Relaxed crystal structures

WO3 (Pm-3m), relaxed in r2SCAN:
{"group": "Pm-3m", "cell": {"a": 3.799}, "sites": [["W", "1a", 0, 0, 0], ["O", "3d", 0.5, 0, 0]]}

WO3 (I4/mcm), relaxed in r2SCAN:
{"group": "I4/mcm", "cell": {"a": 5.299, "c": 7.599}, "sites": [["W", "4c", 0, 0, 0], ["O", "4a", 0, 0, 0.25], ["O", "8h", 0.2072, 0.7072, 0]]}

Cu2WO4 (Fmm2), relaxed in r2SCAN:
{"group": "Fmm2", "cell": {"a": 12.446, "b": 5.395, "c": 5.498}, "sites": [["W", "4a", 0, 0, 0.04], ["O", "8c", 0, 0.2506, 0.255], ["O", "8d", 0.1527, 0, -0.0111], ["Cu", "8d", 0.2524, 0, 0.2353]]}

SnWO4 (C2), relaxed in r2SCAN:
{"group": "C2", "cell": {"a": 5.562, "b": 5.49, "c": 6.268, "beta": 100.34}, "sites": [["W", "2a", 0, 0.96, 0], ["O", "4c", 0.2514, 0.253, -0.0086], ["O", "4c", 0.0647, 0.0269, 0.3003], ["Sn", "2b", 0, 0.313, 0.5]]}

Cu2WO4 (Fmm2), relaxed in HSE06:
{"group": "Fmm2", "cell": {"a": 12.35, "b": 5.475, "c": 5.514}, "sites": [["W", "4a", 0, 0, 0.04], ["O", "8c", 0, 0.2463, 0.2478], ["O", "8d", 0.151, 0, -0.024], ["Cu", "8d", 0.2533, 0, 0.221]]}

Cu2WO4 (Fmm2), relaxed in r2SCANh:
{"group": "Fmm2", "cell": {"a": 12.322, "b": 5.407, "c": 5.504}, "sites": [["W", "4a", 0, 0, 0.04], ["O", "8c", 0, 0.2493, 0.2503], ["O", "8d", 0.1524, 0, -0.0188], ["Cu", "8d", 0.2529, 0, 0.2269]]}
